Relaxed structures from a DFT study of interstitial B at the Σ7 (321)[-111] symmetric tilt grain boundary in bcc W; one B atom per 0.38 nm² of boundary, pulled along its normal at 0 K with the lateral lattice held, 60-site bicrystal 5.5 Å across at its narrowest with boundaries 13 Å apart

They can include metastable forms, forms that only their symmetry keeps from distorting, and reference structures, such as a clean host or a free molecule. Many lattices were held, and may come from another functional. Learned potentials proposed many of the starting structures, and made any amorphous part.

A periodic cell (2 B and 60 W atoms), relaxed in RPBE with the lattice held, which leaves a tensile stress of 8.3 GPa along z:
62
Lattice="5.5404 0 0 1.8468 6.9101 0 0 0 27.0237" pbc="T T T"
W 0.452 1.321 0.634
W 3.231 1.356 0.579
W 5.153 3.865 1.297
W 2.416 3.86 1.375
W 4.218 6.294 2.258
W 6.983 6.275 2.256
W 1.451 1.857 3.161
W 4.222 1.861 3.155
W 3.311 4.321 3.999
W 6.076 4.315 3.981
W 2.377 6.786 4.878
W 5.149 6.789 4.867
W 5.15 2.347 5.741
W 2.379 2.351 5.751
W 1.454 4.81 6.596
W 4.229 4.806 6.597
W 1.458 0.378 7.477
W 4.225 0.378 7.478
W 3.318 2.839 8.367
W 6.083 2.836 8.379
W 2.38 5.303 9.173
W 5.144 5.294 9.175
W 2.397 0.878 10.114
W 5.158 0.9 10.101
W 1.536 3.298 11.007
W 4.265 3.3 11.113
W 3.246 5.787 11.652
W 6.025 5.762 11.674
W 3.321 1.193 12.845
W 0.547 1.28 12.843
B 5.935 3.757 12.988
W 4.146 5.549 14.091
W 6.925 5.584 14.146
W 2.223 3.04 14.809
W 4.96 3.045 14.887
W 0.393 0.63 15.768
W 3.158 0.611 15.769
W 3.155 5.044 16.667
W 5.926 5.048 16.672
W 1.301 2.59 17.493
W 4.065 2.584 17.51
W 2.227 0.116 18.379
W 4.999 0.119 18.39
W 2.226 4.558 19.253
W 4.997 4.554 19.262
W 3.147 2.099 20.109
W 5.922 2.095 20.108
W 3.152 6.527 20.99
W 5.919 6.527 20.989
W 1.293 4.069 21.891
W 4.059 4.066 21.879
W 2.232 1.611 22.687
W 4.996 1.602 22.685
W 2.218 6.005 23.613
W 4.979 6.027 23.625
W 5.84 3.607 24.519
W 3.111 3.606 24.625
W 1.352 1.143 25.186
W 4.131 1.118 25.164
W 6.83 5.625 26.355
W 4.055 5.712 26.357
B 1.442 3.148 26.5

A periodic cell (2 B and 60 W atoms), relaxed in RPBE with the lattice held, which leaves a tensile stress of 17.9 GPa along z:
62
Lattice="5.5404 0 0 1.8468 6.9101 0 0 0 27.8108" pbc="T T T"
W 3.225 1.298 0.602
W 0.446 1.285 0.66
W 2.375 3.829 1.432
W 5.119 3.839 1.384
W 4.185 6.27 2.344
W 6.952 6.254 2.342
W 1.429 1.834 3.261
W 4.2 1.838 3.259
W 3.285 4.299 4.131
W 6.052 4.295 4.115
W 2.356 6.766 5.027
W 5.128 6.77 5.015
W 2.359 2.332 5.916
W 5.131 2.328 5.908
W 1.438 4.795 6.791
W 4.213 4.79 6.793
W 1.442 0.362 7.688
W 4.208 0.363 7.689
W 3.299 2.827 8.592
W 6.07 2.823 8.604
W 2.37 5.297 9.438
W 5.137 5.289 9.438
W 2.38 0.861 10.388
W 5.146 0.882 10.37
W 1.501 3.294 11.294
W 4.243 3.296 11.348
W 3.252 5.778 11.993
W 6.031 5.764 12.022
W 3.314 1.239 13.202
W 0.54 1.327 13.198
B 5.943 3.78 13.363
W 4.157 5.603 14.507
W 6.936 5.617 14.565
W 2.263 3.063 15.289
W 5.007 3.073 15.338
W 0.429 0.648 16.247
W 3.197 0.632 16.25
W 3.182 5.065 17.164
W 5.952 5.068 17.166
W 1.33 2.608 18.02
W 4.096 2.604 18.036
W 2.253 0.133 18.92
W 5.025 0.137 18.932
W 2.25 4.575 19.813
W 5.022 4.571 19.822
W 3.168 2.113 20.698
W 5.943 2.108 20.696
W 3.173 6.54 21.595
W 5.94 6.541 21.594
W 1.311 4.081 22.51
W 4.082 4.077 22.498
W 2.244 1.615 23.343
W 5.011 1.607 23.343
W 2.236 6.021 24.275
W 5.001 6.043 24.294
W 5.88 3.61 25.199
W 3.138 3.607 25.254
W 1.35 1.14 25.928
W 4.129 1.125 25.899
W 6.841 5.577 27.104
W 4.067 5.664 27.106
B 1.43 3.126 27.271

A periodic cell (2 B and 60 W atoms), relaxed in RPBE with the lattice held, which leaves a tensile stress of 25.5 GPa along z:
62
Lattice="5.5404 0 0 1.8468 6.9101 0 0 0 28.5979" pbc="T T T"
W 3.198 1.247 0.624
W 0.417 1.252 0.687
W 2.321 3.799 1.493
W 5.074 3.809 1.478
W 4.141 6.25 2.431
W 6.909 6.239 2.429
W 1.395 1.815 3.365
W 4.163 1.819 3.366
W 6.016 4.278 4.247
W 3.247 4.281 4.264
W 2.324 6.75 5.175
W 5.097 6.754 5.163
W 2.33 2.32 6.084
W 5.103 2.317 6.077
W 1.414 4.787 6.987
W 4.188 4.782 6.989
W 1.42 0.355 7.901
W 4.186 0.357 7.903
W 3.276 2.825 8.824
W 6.053 2.82 8.831
W 2.352 5.3 9.701
W 5.123 5.292 9.699
W 5.132 0.874 10.636
W 2.36 0.856 10.662
W 1.464 3.304 11.594
W 4.217 3.306 11.582
W 3.257 5.783 12.335
W 6.035 5.783 12.372
W 0.542 1.391 13.547
W 3.311 1.299 13.555
B 5.931 3.822 13.743
W 4.179 5.661 14.923
W 6.959 5.657 14.987
W 2.303 3.099 15.778
W 5.055 3.109 15.792
W 0.467 0.67 16.729
W 3.235 0.658 16.73
W 3.212 5.09 17.665
W 5.981 5.094 17.664
W 1.36 2.631 18.547
W 4.129 2.627 18.564
W 2.279 0.154 19.463
W 5.052 0.159 19.475
W 2.273 4.592 20.377
W 5.045 4.589 20.384
W 3.187 2.126 21.288
W 5.962 2.122 21.286
W 3.19 6.551 22.202
W 5.956 6.553 22.201
W 1.323 4.089 23.13
W 4.099 4.084 23.124
W 2.253 1.616 23.999
W 5.024 1.609 24
W 2.244 6.034 24.936
W 5.015 6.053 24.961
W 3.158 3.603 25.882
W 5.911 3.605 25.893
W 4.118 1.126 26.635
W 1.341 1.126 26.671
W 6.833 5.518 27.847
W 4.064 5.61 27.854
B 1.444 3.088 28.041

A periodic cell (2 B and 60 W atoms), relaxed in RPBE with the lattice held, which leaves a tensile stress of 31.2 GPa along z:
62
Lattice="5.5404 0 0 1.8468 6.9101 0 0 0 29.385" pbc="T T T"
W 3.164 1.209 0.643
W 0.379 1.225 0.713
W 2.273 3.769 1.542
W 5.029 3.776 1.577
W 4.095 6.234 2.51
W 6.865 6.23 2.506
W 1.36 1.798 3.464
W 4.124 1.804 3.467
W 3.206 4.269 4.392
W 5.979 4.265 4.371
W 2.29 6.74 5.318
W 5.064 6.744 5.307
W 2.303 2.315 6.249
W 5.075 2.313 6.246
W 1.391 4.787 7.181
W 4.165 4.783 7.181
W 1.402 0.358 8.115
W 4.167 0.361 8.116
W 3.259 2.833 9.062
W 6.039 2.827 9.059
W 2.337 5.313 9.961
W 5.112 5.305 9.962
W 2.349 0.866 10.935
W 5.127 0.88 10.904
W 4.198 3.325 11.832
W 1.436 3.325 11.906
W 3.264 5.801 12.678
W 6.041 5.817 12.719
W 3.314 1.357 13.89
W 0.556 1.461 13.881
B 5.86 3.876 14.1
W 4.209 5.706 15.334
W 6.994 5.689 15.405
W 5.1 3.144 16.233
W 2.344 3.137 16.268
W 0.508 0.684 17.198
W 3.278 0.679 17.202
W 3.249 5.109 18.159
W 6.012 5.115 18.156
W 1.394 2.648 19.063
W 4.166 2.644 19.084
W 2.308 0.169 19.999
W 5.082 0.172 20.01
W 2.297 4.599 20.939
W 5.069 4.597 20.941
W 3.207 2.129 21.873
W 5.982 2.125 21.874
W 3.205 6.551 22.808
W 5.971 6.554 22.807
W 1.333 4.085 23.751
W 4.113 4.079 23.755
W 2.26 1.607 24.655
W 5.035 1.599 24.654
W 2.246 6.032 25.597
W 5.024 6.046 25.628
W 3.174 3.587 26.526
W 5.936 3.587 26.599
W 1.332 1.096 27.412
W 4.108 1.11 27.371
W 6.816 5.452 28.572
W 4.058 5.554 28.579
B 1.51 3.038 28.794

A periodic cell (2 B and 60 W atoms), relaxed in RPBE with the lattice held, which leaves a tensile stress of 33.9 GPa along z:
62
Lattice="5.5404 0 0 1.8468 6.9101 0 0 0 30.1721" pbc="T T T"
W 3.12 1.242 0.707
W 5.864 1.237 0.769
W 2.209 3.738 1.617
W 4.984 3.713 1.857
W 4.017 6.243 2.642
W 6.797 6.248 2.6
W 1.311 1.784 3.617
W 4.056 1.793 3.608
W 5.916 4.26 4.528
W 3.129 4.266 4.568
W 2.226 6.736 5.485
W 5.005 6.732 5.479
W 2.25 2.318 6.435
W 5.017 2.316 6.441
W 1.338 4.79 7.401
W 4.115 4.79 7.383
W 1.352 0.362 8.33
W 4.117 0.366 8.335
W 3.209 2.84 9.302
W 5.992 2.836 9.284
W 2.294 5.326 10.213
W 5.067 5.325 10.221
W 5.098 0.883 11.149
W 2.303 0.874 11.198
W 4.147 3.343 12.078
W 1.359 3.352 12.194
W 3.218 5.816 13.04
W 6.003 5.841 13.055
W 3.266 1.413 13.916
W 0.497 1.525 14.128
B 5.594 3.891 14.397
W 4.253 5.666 15.793
W 7.049 5.672 15.854
W 5.164 3.17 16.703
W 2.389 3.194 16.941
W 0.576 0.66 17.686
W 3.356 0.665 17.727
W 3.317 5.115 18.693
W 6.062 5.124 18.702
W 1.456 2.648 19.613
W 4.244 2.641 19.652
W 2.368 0.176 20.564
W 5.147 0.172 20.571
W 2.356 4.591 21.527
W 5.123 4.59 21.52
W 3.257 2.118 22.468
W 6.034 2.117 22.486
W 3.256 6.541 23.42
W 6.021 6.546 23.416
W 1.381 4.071 24.369
W 4.164 4.068 24.387
W 2.306 1.583 25.307
W 5.079 1.582 25.298
W 2.275 6.025 26.234
W 5.071 6.034 26.283
W 3.226 3.565 27.163
W 6.015 3.555 27.279
W 1.37 1.067 28.14
W 4.155 1.092 28.126
W 4.108 5.494 28.999
W 6.88 5.382 29.212
B 1.784 3.017 29.481

A periodic cell (2 B and 60 W atoms), relaxed in RPBE with the lattice held, which leaves a tensile stress of 30.8 GPa along z:
62
Lattice="5.5404 0 0 1.8468 6.9101 0 0 0 30.3689" pbc="T T T"
W 2.737 1.345 0.801
W 5.496 1.267 0.899
W 1.861 3.724 1.722
W 4.625 3.685 2.048
W 6.421 6.274 2.721
W 3.644 6.264 2.78
W 0.951 1.789 3.724
W 3.692 1.796 3.715
W 5.549 4.273 4.635
W 2.751 4.281 4.668
W 1.853 6.742 5.57
W 4.632 6.734 5.573
W 1.874 2.32 6.502
W 4.638 2.322 6.511
W 3.738 4.787 7.443
W 6.504 4.788 7.458
W 0.971 0.36 8.361
W 3.733 0.363 8.376
W 2.828 2.835 9.329
W 5.615 2.821 9.314
W 1.909 5.323 10.239
W 4.693 5.315 10.237
W 4.713 0.866 11.142
W 1.932 0.846 11.193
W 3.758 3.364 12.032
W 0.958 3.366 12.19
W 2.845 5.848 13.12
W 5.645 5.778 13.147
W 2.814 1.387 13.668
W 5.576 1.518 13.981
B 5.641 3.842 14.533
W 4.639 5.561 15.981
W 1.883 5.638 16.068
W 5.52 3.178 16.9
W 2.755 3.217 17.221
W 0.957 0.63 17.891
W 3.735 0.639 17.951
W 3.687 5.107 18.888
W 6.429 5.114 18.898
W 1.83 2.63 19.808
W 4.628 2.622 19.842
W 2.746 0.169 20.745
W 5.526 0.162 20.743
W 2.741 4.581 21.684
W 5.505 4.583 21.676
W 0.875 2.114 22.632
W 3.641 2.116 22.617
W 3.646 6.54 23.55
W 6.409 6.543 23.535
W 1.764 4.081 24.488
W 4.552 4.067 24.502
W 2.686 1.587 25.411
W 5.471 1.578 25.414
W 2.667 6.036 26.316
W 5.448 6.057 26.367
W 3.623 3.537 27.205
W 6.422 3.535 27.365
W 1.736 1.128 28.327
W 4.535 1.055 28.293
W 4.567 5.517 28.838
W 1.807 5.385 29.147
B 1.743 3.063 29.716

A periodic cell (60 W atoms), relaxed in r2SCAN with the lattice held, which leaves a compressive stress of 0.2 GPa along z:
60
Lattice="5.496 0 0 1.832 6.8547 0 0 0 26.0261" pbc="T T T"
W 0.449 1.189 0.619
W 3.197 1.189 0.619
W 2.225 3.723 1.103
W 4.974 3.723 1.103
W 4.088 6.086 2.161
W 6.836 6.086 2.161
W 1.346 1.728 3.028
W 4.094 1.728 3.028
W 3.169 4.141 3.787
W 5.917 4.141 3.787
W 2.245 6.594 4.684
W 4.993 6.594 4.684
W 2.248 2.195 5.532
W 4.996 2.195 5.532
W 1.33 4.631 6.348
W 4.078 4.631 6.348
W 1.335 0.236 7.215
W 4.084 0.236 7.214
W 3.171 2.681 8.093
W 5.919 2.681 8.093
W 2.247 5.109 8.871
W 4.996 5.109 8.871
W 2.264 0.737 9.755
W 5.012 0.737 9.755
W 1.377 3.137 10.722
W 4.125 3.137 10.722
W 3.126 5.567 11.284
W 5.874 5.567 11.284
W 0.476 1.131 12.357
W 3.224 1.131 12.358
W 4.125 5.669 13.632
W 6.873 5.669 13.632
W 2.349 3.135 14.116
W 5.096 3.135 14.116
W 0.485 0.772 15.174
W 3.233 0.772 15.174
W 3.227 5.13 16.041
W 5.975 5.13 16.041
W 1.405 2.717 16.8
W 4.153 2.717 16.8
W 2.329 0.264 17.697
W 5.077 0.264 17.697
W 2.325 4.663 18.545
W 5.073 4.663 18.545
W 3.243 2.227 19.361
W 5.991 2.227 19.361
W 3.238 6.622 20.228
W 5.986 6.622 20.227
W 1.402 4.177 21.106
W 4.15 4.177 21.106
W 2.326 1.749 21.884
W 5.074 1.749 21.884
W 2.309 6.121 22.768
W 5.057 6.121 22.768
W 3.196 3.721 23.735
W 5.944 3.721 23.735
W 1.447 1.291 24.297
W 4.195 1.291 24.297
W 4.097 5.727 25.37
W 6.845 5.727 25.37

A periodic cell (60 W atoms), relaxed in r2SCAN with the lattice held, which leaves a tensile stress of 12.0 GPa along z:
60
Lattice="5.496 0 0 1.832 6.8547 0 0 0 26.8069" pbc="T T T"
W 0.45 1.148 0.643
W 3.198 1.148 0.643
W 2.237 3.716 1.18
W 4.984 3.716 1.179
W 4.101 6.07 2.243
W 6.849 6.07 2.242
W 1.356 1.71 3.124
W 4.104 1.71 3.124
W 3.188 4.129 3.924
W 5.936 4.129 3.923
W 2.266 6.582 4.832
W 5.014 6.582 4.832
W 2.267 2.18 5.697
W 5.015 2.18 5.697
W 1.355 4.621 6.543
W 4.103 4.621 6.543
W 1.357 0.224 7.425
W 4.105 0.224 7.425
W 3.193 2.67 8.314
W 5.941 2.67 8.314
W 2.278 5.105 9.133
W 5.026 5.105 9.133
W 2.288 0.726 10.035
W 5.036 0.726 10.035
W 1.411 3.131 10.986
W 4.159 3.131 10.987
W 3.153 5.568 11.626
W 5.901 5.568 11.626
W 0.5 1.163 12.723
W 3.247 1.163 12.723
W 4.123 5.705 14.047
W 6.871 5.706 14.047
W 2.337 3.138 14.583
W 5.085 3.138 14.583
W 0.473 0.783 15.646
W 3.221 0.784 15.646
W 3.217 5.143 16.528
W 5.965 5.144 16.528
W 1.385 2.725 17.327
W 4.133 2.725 17.327
W 2.307 0.272 18.236
W 5.055 0.272 18.236
W 2.306 4.673 19.101
W 5.054 4.674 19.101
W 3.219 2.233 19.946
W 5.967 2.233 19.947
W 3.217 6.63 20.829
W 5.965 6.63 20.829
W 1.381 4.184 21.717
W 4.129 4.184 21.718
W 2.296 1.749 22.537
W 5.044 1.749 22.537
W 2.286 6.128 23.438
W 5.034 6.128 23.438
W 3.163 3.723 24.39
W 5.911 3.722 24.39
W 1.42 1.286 25.03
W 4.168 1.286 25.03
W 4.074 5.69 26.126
W 6.823 5.69 26.126

A periodic cell (60 W atoms), relaxed in r2SCAN with the lattice held, which leaves a tensile stress of 21.7 GPa along z:
60
Lattice="5.496 0 0 1.832 6.8547 0 0 0 27.5877" pbc="T T T"
W 0.442 1.096 0.666
W 3.19 1.096 0.666
W 2.238 3.7 1.255
W 4.986 3.7 1.255
W 4.098 6.051 2.328
W 6.846 6.051 2.328
W 1.358 1.69 3.222
W 4.106 1.69 3.222
W 3.196 4.115 4.058
W 5.944 4.115 4.058
W 2.278 6.57 4.981
W 5.026 6.57 4.981
W 2.279 2.167 5.862
W 5.027 2.167 5.862
W 1.371 4.612 6.735
W 4.119 4.612 6.735
W 1.373 0.214 7.633
W 4.121 0.214 7.633
W 3.211 2.663 8.534
W 5.959 2.663 8.534
W 2.302 5.105 9.39
W 5.05 5.105 9.39
W 2.308 0.719 10.308
W 5.056 0.719 10.308
W 1.438 3.135 11.245
W 4.186 3.135 11.245
W 3.18 5.581 11.966
W 5.928 5.581 11.966
W 0.519 1.21 13.085
W 3.267 1.21 13.086
W 4.138 5.769 14.46
W 6.886 5.769 14.46
W 2.342 3.165 15.049
W 5.089 3.165 15.049
W 0.481 0.813 16.122
W 3.229 0.813 16.122
W 3.221 5.175 17.016
W 5.969 5.175 17.016
W 1.383 2.75 17.852
W 4.131 2.75 17.852
W 2.302 0.295 18.775
W 5.05 0.295 18.775
W 2.3 4.698 19.656
W 5.048 4.698 19.656
W 3.208 2.253 20.529
W 5.956 2.253 20.529
W 3.207 6.65 21.427
W 5.955 6.651 21.427
W 1.368 4.202 22.328
W 4.116 4.202 22.328
W 2.277 1.76 23.184
W 5.025 1.76 23.184
W 2.271 6.146 24.102
W 5.019 6.146 24.102
W 3.141 3.729 25.039
W 5.889 3.729 25.039
W 1.399 1.283 25.76
W 4.147 1.283 25.76
W 4.061 5.655 26.88
W 6.809 5.655 26.879

A periodic cell (60 W atoms), relaxed in r2SCAN with the lattice held, which leaves a tensile stress of 29.1 GPa along z:
60
Lattice="5.496 0 0 1.832 6.8547 0 0 0 28.3684" pbc="T T T"
W 0.419 1.023 0.688
W 3.167 1.023 0.688
W 2.231 3.66 1.343
W 4.98 3.659 1.343
W 4.087 6.018 2.418
W 6.835 6.018 2.418
W 1.354 1.653 3.324
W 4.102 1.653 3.324
W 3.195 4.085 4.194
W 5.944 4.085 4.194
W 2.282 6.544 5.131
W 5.03 6.544 5.131
W 2.286 2.142 6.029
W 5.034 2.142 6.029
W 1.381 4.591 6.927
W 4.129 4.591 6.927
W 1.384 0.195 7.843
W 4.132 0.195 7.843
W 3.227 2.647 8.755
W 5.975 2.647 8.755
W 2.319 5.095 9.642
W 5.067 5.095 9.642
W 2.324 0.703 10.58
W 5.072 0.703 10.58
W 1.46 3.134 11.497
W 4.208 3.134 11.497
W 3.208 5.591 12.301
W 5.956 5.591 12.301
W 0.538 1.253 13.451
W 3.285 1.253 13.451
W 4.164 5.842 14.871
W 6.912 5.842 14.872
W 2.352 3.206 15.527
W 5.101 3.206 15.527
W 0.496 0.848 16.602
W 3.244 0.848 16.602
W 3.229 5.212 17.508
W 5.977 5.212 17.508
W 1.387 2.78 18.377
W 4.135 2.78 18.377
W 2.301 0.321 19.314
W 5.049 0.321 19.314
W 2.296 4.724 20.213
W 5.044 4.724 20.213
W 3.201 2.274 21.111
W 5.949 2.274 21.111
W 3.199 6.67 22.027
W 5.947 6.67 22.027
W 1.355 4.218 22.939
W 4.103 4.218 22.939
W 2.264 1.771 23.826
W 5.012 1.771 23.827
W 2.259 6.163 24.764
W 5.007 6.163 24.764
W 3.123 3.731 25.682
W 5.871 3.731 25.682
W 1.376 1.274 26.485
W 4.124 1.274 26.485
W 4.045 5.612 27.635
W 6.793 5.611 27.636

A periodic cell (60 W atoms), relaxed in r2SCAN with the lattice held, which leaves a tensile stress of 31.9 GPa along z:
60
Lattice="5.496 0 0 1.832 6.8547 0 0 0 28.7588" pbc="T T T"
W 0.402 0.988 0.693
W 3.15 0.988 0.693
W 2.223 3.636 1.393
W 4.97 3.636 1.393
W 4.077 6.004 2.459
W 6.825 6.004 2.459
W 1.349 1.637 3.372
W 4.097 1.637 3.372
W 3.191 4.073 4.258
W 5.939 4.073 4.258
W 2.281 6.534 5.201
W 5.029 6.534 5.201
W 2.288 2.132 6.109
W 5.036 2.132 6.109
W 1.385 4.584 7.019
W 4.134 4.584 7.019
W 1.39 0.19 7.944
W 4.138 0.19 7.944
W 3.237 2.643 8.863
W 5.985 2.643 8.862
W 2.329 5.093 9.763
W 5.077 5.093 9.763
W 2.334 0.698 10.711
W 5.083 0.699 10.711
W 1.472 3.139 11.618
W 4.22 3.139 11.618
W 3.224 5.601 12.461
W 5.973 5.601 12.461
W 0.553 1.274 13.631
W 3.301 1.274 13.631
W 4.188 5.882 15.072
W 6.936 5.882 15.072
W 2.368 3.234 15.772
W 5.117 3.234 15.772
W 0.513 0.866 16.838
W 3.261 0.866 16.838
W 3.241 5.233 17.751
W 5.99 5.233 17.751
W 1.4 2.797 18.637
W 4.148 2.797 18.637
W 2.309 0.336 19.58
W 5.057 0.337 19.58
W 2.302 4.738 20.488
W 5.05 4.738 20.488
W 3.204 2.286 21.398
W 5.952 2.286 21.398
W 3.199 6.68 22.324
W 5.947 6.68 22.323
W 1.352 4.228 23.242
W 4.1 4.227 23.242
W 2.261 1.777 24.142
W 5.009 1.777 24.142
W 2.255 6.172 25.09
W 5.003 6.172 25.09
W 3.117 3.731 25.997
W 5.865 3.731 25.997
W 1.365 1.268 26.84
W 4.113 1.268 26.84
W 4.038 5.596 28.011
W 6.786 5.596 28.011

A periodic cell (60 W atoms), relaxed in r2SCAN with the lattice held, which leaves a tensile stress of 33.0 GPa along z:
60
Lattice="5.496 0 0 1.832 6.8547 0 0 0 28.954" pbc="T T T"
W 0.389 0.964 0.696
W 3.137 0.965 0.696
W 2.214 3.612 1.429
W 4.961 3.612 1.428
W 4.068 5.991 2.481
W 6.816 5.991 2.481
W 1.343 1.622 3.397
W 4.091 1.622 3.398
W 3.183 4.06 4.292
W 5.931 4.06 4.292
W 2.276 6.521 5.237
W 5.024 6.522 5.237
W 2.285 2.121 6.15
W 5.033 2.121 6.15
W 1.383 4.575 7.066
W 4.131 4.574 7.066
W 1.388 0.182 7.995
W 4.136 0.182 7.995
W 3.238 2.635 8.916
W 5.986 2.635 8.916
W 2.328 5.086 9.822
W 5.075 5.086 9.822
W 2.334 0.69 10.776
W 5.081 0.69 10.776
W 1.473 3.135 11.675
W 4.22 3.135 11.676
W 3.228 5.601 12.54
W 5.976 5.601 12.539
W 0.555 1.273 13.717
W 3.303 1.273 13.718
W 4.197 5.897 15.172
W 6.946 5.898 15.172
W 2.372 3.25 15.905
W 5.12 3.25 15.906
W 0.517 0.871 16.957
W 3.265 0.871 16.957
W 3.242 5.24 17.874
W 5.99 5.24 17.874
W 1.403 2.802 18.769
W 4.15 2.802 18.769
W 2.309 0.341 19.714
W 5.057 0.34 19.714
W 2.301 4.741 20.626
W 5.049 4.741 20.626
W 3.202 2.288 21.543
W 5.951 2.288 21.543
W 3.198 6.68 22.472
W 5.946 6.68 22.472
W 1.349 4.228 23.393
W 4.097 4.228 23.392
W 2.259 1.776 24.299
W 5.007 1.776 24.299
W 2.253 6.172 25.253
W 5.001 6.172 25.253
W 3.114 3.727 26.152
W 5.862 3.727 26.152
W 1.359 1.261 27.017
W 4.107 1.261 27.017
W 4.031 5.588 28.195
W 6.78 5.589 28.194

A periodic cell (60 W atoms), relaxed in PBEsol with the lattice held, which leaves a compressive stress of 0.1 GPa along z:
60
Lattice="5.4669 0 0 1.8223 6.8184 0 0 0 25.8883" pbc="T T T"
W 0.448 1.192 0.608
W 3.181 1.192 0.608
W 2.217 3.71 1.09
W 4.951 3.71 1.091
W 4.061 6.061 2.145
W 6.794 6.062 2.145
W 1.344 1.726 3.005
W 4.077 1.726 3.005
W 3.148 4.126 3.759
W 5.882 4.126 3.759
W 2.234 6.565 4.654
W 4.967 6.565 4.654
W 2.239 2.191 5.498
W 4.972 2.191 5.498
W 1.323 4.613 6.31
W 4.056 4.613 6.31
W 1.329 0.243 7.173
W 4.062 0.244 7.173
W 3.159 2.674 8.047
W 5.892 2.674 8.047
W 2.234 5.089 8.818
W 4.967 5.089 8.818
W 2.253 0.743 9.702
W 4.987 0.743 9.702
W 1.377 3.125 10.67
W 4.11 3.125 10.67
W 3.106 5.544 11.216
W 5.839 5.544 11.216
W 0.478 1.124 12.291
W 3.211 1.124 12.291
W 4.103 5.628 13.552
W 6.836 5.628 13.553
W 2.333 3.11 14.035
W 5.067 3.11 14.035
W 0.489 0.759 15.089
W 3.223 0.758 15.089
W 3.207 5.094 15.949
W 5.94 5.094 15.949
W 1.402 2.694 16.704
W 4.135 2.694 16.704
W 2.317 0.255 17.599
W 5.05 0.255 17.599
W 2.312 4.629 18.442
W 5.045 4.629 18.442
W 3.228 2.207 19.254
W 5.961 2.207 19.254
W 3.221 6.576 20.117
W 5.955 6.576 20.118
W 1.392 4.146 20.992
W 4.125 4.146 20.992
W 2.317 1.731 21.763
W 5.05 1.731 21.763
W 2.297 6.078 22.646
W 5.03 6.077 22.646
W 3.174 3.695 23.614
W 5.907 3.695 23.614
W 1.444 1.276 24.16
W 4.178 1.277 24.16
W 4.072 5.697 25.235
W 6.806 5.696 25.235

A periodic cell (60 W atoms), relaxed in PBEsol with the lattice held, which leaves a tensile stress of 12.1 GPa along z:
60
Lattice="5.4669 0 0 1.8223 6.8184 0 0 0 26.665" pbc="T T T"
W 0.444 1.166 0.633
W 3.177 1.166 0.633
W 2.224 3.713 1.172
W 4.957 3.713 1.172
W 4.068 6.058 2.225
W 6.802 6.058 2.225
W 1.347 1.718 3.101
W 4.08 1.718 3.101
W 3.161 4.126 3.896
W 5.895 4.126 3.896
W 2.249 6.564 4.802
W 4.982 6.564 4.802
W 2.25 2.188 5.663
W 4.983 2.188 5.663
W 1.341 4.616 6.506
W 4.075 4.615 6.506
W 1.344 0.244 7.384
W 4.077 0.244 7.384
W 3.173 2.676 8.27
W 5.906 2.676 8.27
W 2.258 5.098 9.082
W 4.991 5.098 9.082
W 2.268 0.744 9.982
W 5.002 0.744 9.982
W 1.4 3.132 10.935
W 4.133 3.132 10.935
W 3.125 5.559 11.557
W 5.859 5.558 11.557
W 0.492 1.162 12.656
W 3.225 1.163 12.656
W 4.094 5.661 13.965
W 6.828 5.661 13.965
W 2.314 3.115 14.505
W 5.048 3.115 14.506
W 0.47 0.77 15.557
W 3.203 0.77 15.557
W 3.192 5.11 16.434
W 5.925 5.11 16.434
W 1.377 2.703 17.229
W 4.11 2.703 17.229
W 2.29 0.264 18.135
W 5.023 0.264 18.135
W 2.288 4.641 18.995
W 5.022 4.641 18.995
W 3.197 2.214 19.838
W 5.93 2.214 19.838
W 3.195 6.586 20.716
W 5.928 6.585 20.717
W 1.365 4.154 21.603
W 4.099 4.154 21.603
W 2.281 1.732 22.415
W 5.014 1.732 22.415
W 2.27 6.086 23.315
W 5.003 6.086 23.315
W 3.139 3.698 24.266
W 5.872 3.698 24.267
W 1.413 1.272 24.89
W 4.146 1.272 24.889
W 4.047 5.667 25.988
W 6.78 5.667 25.988

A periodic cell (60 W atoms), relaxed in PBEsol with the lattice held, which leaves a tensile stress of 21.9 GPa along z:
60
Lattice="5.4669 0 0 1.8223 6.8184 0 0 0 27.4416" pbc="T T T"
W 0.434 1.125 0.654
W 3.168 1.125 0.654
W 2.225 3.699 1.254
W 4.959 3.699 1.254
W 4.066 6.044 2.307
W 6.8 6.044 2.307
W 1.346 1.701 3.197
W 4.08 1.701 3.197
W 3.167 4.115 4.03
W 5.9 4.115 4.03
W 2.257 6.554 4.949
W 4.991 6.554 4.949
W 2.259 2.177 5.826
W 4.993 2.177 5.826
W 1.355 4.609 6.697
W 4.089 4.609 6.697
W 1.357 0.236 7.591
W 4.09 0.236 7.591
W 3.188 2.67 8.491
W 5.922 2.67 8.49
W 2.278 5.099 9.338
W 5.012 5.099 9.338
W 2.285 0.737 10.254
W 5.018 0.737 10.255
W 1.421 3.135 11.193
W 4.155 3.135 11.194
W 3.148 5.571 11.893
W 5.882 5.571 11.893
W 0.509 1.198 13.018
W 3.243 1.198 13.018
W 4.105 5.701 14.375
W 6.838 5.701 14.375
W 2.314 3.126 14.975
W 5.047 3.126 14.975
W 0.473 0.781 16.028
W 3.206 0.781 16.028
W 3.193 5.124 16.919
W 5.926 5.124 16.919
W 1.372 2.711 17.751
W 4.105 2.711 17.751
W 2.281 0.271 18.67
W 5.015 0.271 18.67
W 2.279 4.648 19.547
W 5.013 4.648 19.547
W 3.183 2.216 20.418
W 5.917 2.216 20.418
W 3.182 6.589 21.312
W 5.915 6.589 21.312
W 1.351 4.154 22.212
W 4.084 4.154 22.212
W 2.26 1.726 23.059
W 4.994 1.726 23.059
W 2.254 6.087 23.976
W 4.988 6.087 23.975
W 3.118 3.689 24.915
W 5.851 3.689 24.915
W 1.391 1.254 25.614
W 4.124 1.254 25.614
W 4.029 5.627 26.739
W 6.762 5.626 26.739
